Relaxed crystal structures

Rb5SbO4F2 (Amm2), relaxed in r2SCAN+rVV10:
{"group": "Amm2", "cell": {"a": 8.092, "b": 10.069, "c": 6.543}, "sites": [["Rb", "2a", 0, 0, 0], ["Rb", "8f", 0.2591, 0.1826, 0.4863], ["Sb", "2b", 0.5, 0, -0.0125], ["O", "4c", 0.3108, 0, 0.1559], ["O", "4e", 0.5, 0.15, 0.8143], ["F", "4d", 0, 0.2186, 0.748]]}

SbO2F (P21/c), relaxed in r2SCAN+rVV10:
{"group": "P2_1/c", "cell": {"a": 7.505, "b": 4.752, "c": 5.445, "beta": 96.01}, "sites": [["Sb", "4e", 0.8154, 0.0131, 0.817], ["O", "4e", 0.0737, 0.1781, 0.8644], ["O", "4e", 0.7434, 0.1751, 0.5053], ["F", "4e", 0.6045, 0.8112, 0.8265]]}

SbO2F (Cmc21), relaxed in r2SCAN+rVV10:
{"group": "Cmc2_1", "cell": {"a": 3.079, "b": 13.72, "c": 4.67}, "sites": [["Sb", "4a", 0, 0.1577, 0], ["O", "4a", 0, 0.2635, 0.3081], ["O", "4a", 0, 0.5993, 0.1787], ["F", "4a", 0, 0.0769, 0.6752]]}

SbO2F (C2/m), relaxed in r2SCAN+rVV10:
{"group": "C2/m", "cell": {"a": 10.254, "b": 3.032, "c": 6.832, "beta": 107.78}, "sites": [["Sb", "2a", 0, 0, 0], ["Sb", "2d", 0, 0.5, 0.5], ["O", "4i", 0.4845, 0, 0.1822], ["O", "4i", 0.1292, 0, 0.5432], ["F", "4i", 0.1895, 0, 0.1204]]}

SbO2F (Pnma), relaxed in r2SCAN+rVV10:
{"group": "Pnma", "cell": {"a": 13.606, "b": 3.079, "c": 4.678}, "sites": [["Sb", "4c", 0.1574, 0.25, 0.2768], ["O", "4c", 0.2602, 0.25, 0.595], ["O", "4c", 0.0948, 0.75, 0.4456], ["F", "4c", 0.0826, 0.25, 0.9405]]}

SbO2F (I4/m), relaxed in r2SCAN+rVV10:
{"group": "I4/m", "cell": {"a": 12.131, "c": 3.071}, "sites": [["Sb", "8h", 0.6985, 0.0251, 0], ["O", "8h", 0.1014, 0.5875, 0], ["O", "8h", 0.2722, 0.4627, 0], ["F", "8h", 0.7785, 0.1568, 0]]}

SbO2F (C2/m), relaxed in r2SCAN+rVV10:
{"group": "C2/m", "cell": {"a": 14.135, "b": 3.039, "c": 9.446, "beta": 92.6}, "sites": [["Sb", "2a", 0, 0, 0], ["Sb", "2c", 0, 0, 0.5], ["Sb", "4i", 0.3217, 0, 0.2349], ["O", "4i", 0.4364, 0, 0.0948], ["O", "4i", 0.8963, 0, 0.3319], ["O", "4i", 0.7728, 0, 0.1275], ["O", "4i", 0.4371, 0, 0.5915], ["F", "4i", 0.095, 0, 0.1439], ["F", "4i", 0.234, 0, 0.3757]]}

SbO2F (Pnnm), relaxed in r2SCAN+rVV10:
{"group": "Pnnm", "cell": {"a": 13.736, "b": 4.685, "c": 3.076}, "sites": [["Sb", "4g", 0.158, 0.1373, 0], ["O", "4g", 0.2625, 0.4481, 0], ["O", "4g", 0.0985, 0.3124, 0.5], ["F", "4g", 0.0789, 0.8096, 0]]}

SbO2F (P21/c), relaxed in PBEsol:
{"group": "P2_1/c", "cell": {"a": 8.197, "b": 4.787, "c": 5.484, "beta": 94.92}, "sites": [["Sb", "4e", 0.8305, 0.0152, 0.8227], ["O", "4e", 0.067, 0.18, 0.8639], ["O", "4e", 0.7595, 0.177, 0.5141], ["F", "4e", 0.6369, 0.8123, 0.8342]]}

SbO2F (Pnma), relaxed in PBEsol:
{"group": "Pnma", "cell": {"a": 15.079, "b": 3.083, "c": 4.774}, "sites": [["Sb", "4c", 0.1662, 0.25, 0.2068], ["O", "4c", 0.261, 0.25, 0.5209], ["O", "4c", 0.1118, 0.75, 0.385], ["F", "4c", 0.0908, 0.25, 0.8919]]}
